Relaxed point defects in HfPt5Ga (P4/mmm)

Each is one defect in a periodic cell, named by the atoms that it adds and removes. Nearby atoms may have rearranged, and its site needn't be the most stable one. Unless it was free, the lattice is the bulk crystal's, which may come from another functional.

One Hf vacancy (Ga8Hf7Pt40), relaxed in r2SCAN:
55
Lattice="0 -7.9895 7.129 -7.9895 0 7.129 -15.9791 -15.9791 14.258" pbc="T T T"
Pt -1.991 -3.995 5.127
Pt -3.995 -1.991 5.127
Hf -7.99 -7.99 7.129
Hf -3.97 -7.99 7.129
Pt -5.987 -5.987 7.129
Pt -1.984 -6.006 7.129
Hf -7.99 -3.97 7.129
Hf -3.995 -3.995 7.129
Pt -6.006 -1.984 7.129
Pt -7.99 -9.984 9.118
Pt -3.994 -9.981 9.131
Pt -9.984 -7.99 9.118
Pt -5.995 -7.99 9.118
Pt -7.99 -5.995 9.118
Pt -9.981 -3.994 9.131
Ga -9.972 -9.972 10.708
Ga -6.007 -9.972 10.708
Ga -9.972 -6.007 10.708
Ga -6.007 -6.007 10.708
Pt -9.981 -11.984 12.256
Pt -5.999 -11.984 12.256
Pt -11.984 -9.981 12.256
Pt -7.99 -9.948 12.3
Pt -9.948 -7.99 12.3
Pt -6.032 -7.99 12.3
Pt -11.984 -5.999 12.256
Pt -7.99 -6.032 12.3
Hf -12.01 -15.979 14.258
Pt -13.995 -13.995 14.258
Pt -9.993 -13.976 14.258
Hf -15.979 -12.01 14.258
Hf -11.984 -11.984 14.258
Pt -13.976 -9.993 14.258
Pt -9.973 -9.973 14.258
Pt -15.979 -17.937 16.216
Pt -17.937 -15.979 16.216
Pt -14.021 -15.979 16.216
Pt -15.979 -14.021 16.216
Pt -11.985 -17.97 16.26
Pt -11.985 -13.988 16.26
Pt -17.97 -11.985 16.26
Pt -13.988 -11.985 16.26
Ga -17.962 -17.962 17.808
Ga -13.996 -17.962 17.808
Ga -17.962 -13.996 17.808
Ga -13.996 -13.996 17.808
Pt -13.988 -19.974 19.385
Pt -15.979 -17.974 19.398
Pt -17.974 -15.979 19.398
Pt -13.984 -15.979 19.398
Pt -19.974 -13.988 19.385
Pt -15.979 -13.984 19.398
Pt -17.982 -17.982 21.387
Pt -19.973 -21.978 23.389
Pt -21.978 -19.973 23.389

One Pt vacancy (Ga8Hf8Pt39), relaxed in r2SCAN:
55
Lattice="0 -7.9895 7.129 -7.9895 0 7.129 -15.9791 -15.9791 14.258" pbc="T T T"
Ga -1.997 -1.997 3.564
Pt -1.986 -3.999 5.138
Pt -3.999 -1.986 5.138
Pt -5.992 -5.992 7.129
Pt -7.986 -9.999 9.12
Pt -3.999 -9.999 9.12
Pt -9.999 -7.986 9.12
Pt -5.992 -7.991 9.111
Pt -7.991 -5.992 9.111
Pt -9.999 -3.999 9.12
Ga -9.987 -9.987 10.693
Ga -5.992 -9.987 10.693
Ga -9.987 -5.992 10.693
Ga -5.992 -5.992 10.693
Pt -9.999 -11.988 12.267
Pt -5.992 -11.983 12.276
Pt -11.988 -9.999 12.267
Pt -7.986 -9.975 12.267
Pt -9.975 -7.986 12.267
Pt -5.992 -7.96 12.291
Pt -11.983 -5.992 12.276
Pt -7.96 -5.992 12.291
Hf -15.944 -15.944 14.258
Hf -12.02 -15.944 14.258
Pt -10.006 -13.982 14.258
Hf -15.944 -12.02 14.258
Hf -12.02 -12.02 14.258
Hf -7.994 -11.979 14.258
Pt -13.982 -10.006 14.258
Pt -9.987 -9.987 14.258
Hf -11.979 -7.994 14.258
Pt -15.975 -17.965 16.249
Pt -11.988 -17.965 16.249
Pt -17.965 -15.975 16.249
Pt -13.982 -15.95 16.225
Pt -15.95 -13.982 16.225
Pt -12.013 -13.982 16.225
Pt -17.965 -11.988 16.249
Pt -13.982 -12.013 16.225
Ga -13.982 -17.976 17.822
Ga -17.976 -13.982 17.822
Ga -13.982 -13.982 17.823
Pt -13.982 -20.003 19.42
Pt -15.975 -17.988 19.396
Pt -17.988 -15.975 19.396
Pt -13.982 -15.981 19.405
Pt -20.003 -13.982 19.42
Pt -15.981 -13.982 19.405
Pt -17.958 -21.971 21.387
Hf -19.969 -19.969 21.387
Pt -21.971 -17.958 21.387
Pt -17.976 -17.976 21.387
Hf -15.984 -15.984 21.387
Pt -19.972 -21.971 23.369
Pt -21.971 -19.972 23.369

One Ga vacancy (Ga7Hf8Pt40), relaxed in r2SCAN:
55
Lattice="0 -7.9895 7.129 -7.9895 0 7.129 -15.9791 -15.9791 14.258" pbc="T T T"
Ga -1.997 -1.997 3.564
Pt -1.997 -3.998 5.136
Pt -3.998 -1.997 5.136
Pt -5.992 -5.992 7.103
Pt -1.997 -5.992 7.129
Hf -4.006 -4.006 7.09
Pt -5.992 -1.997 7.129
Pt -7.986 -9.986 9.122
Pt -3.998 -9.986 9.122
Pt -9.986 -7.986 9.122
Pt -5.992 -7.989 9.112
Pt -7.989 -5.992 9.112
Pt -9.986 -3.998 9.122
Ga -9.987 -9.987 10.693
Ga -5.992 -9.996 10.693
Ga -9.996 -5.992 10.693
Ga -5.992 -5.992 10.693
Pt -5.992 -12.041 12.198
Pt -12.041 -5.992 12.198
Pt -9.988 -11.988 12.265
Pt -11.988 -9.988 12.265
Pt -7.986 -9.986 12.265
Pt -9.986 -7.986 12.265
Pt -5.992 -7.989 12.275
Pt -7.989 -5.992 12.275
Hf -7.979 -11.995 14.219
Hf -11.995 -7.979 14.219
Hf -15.968 -15.968 14.297
Hf -11.995 -15.968 14.297
Pt -13.982 -13.982 14.284
Pt -9.987 -13.982 14.258
Hf -15.968 -11.995 14.297
Hf -11.995 -11.995 14.297
Pt -13.982 -9.987 14.258
Pt -9.987 -9.987 14.258
Pt -15.976 -17.977 16.251
Pt -11.988 -17.977 16.251
Pt -17.977 -15.976 16.251
Pt -13.982 -15.923 16.318
Pt -15.923 -13.982 16.318
Pt -12.041 -13.982 16.318
Pt -17.977 -11.988 16.251
Pt -13.982 -12.041 16.318
Ga -13.982 -17.968 17.822
Ga -17.968 -13.982 17.822
Pt -13.982 -15.923 19.327
Pt -15.923 -13.982 19.327
Pt -13.982 -19.974 19.404
Pt -15.976 -17.977 19.394
Pt -17.977 -15.976 19.394
Pt -19.974 -13.982 19.404
Hf -15.968 -15.968 21.348
Pt -17.976 -17.976 21.387
Pt -19.974 -21.971 23.37
Pt -21.971 -19.974 23.37
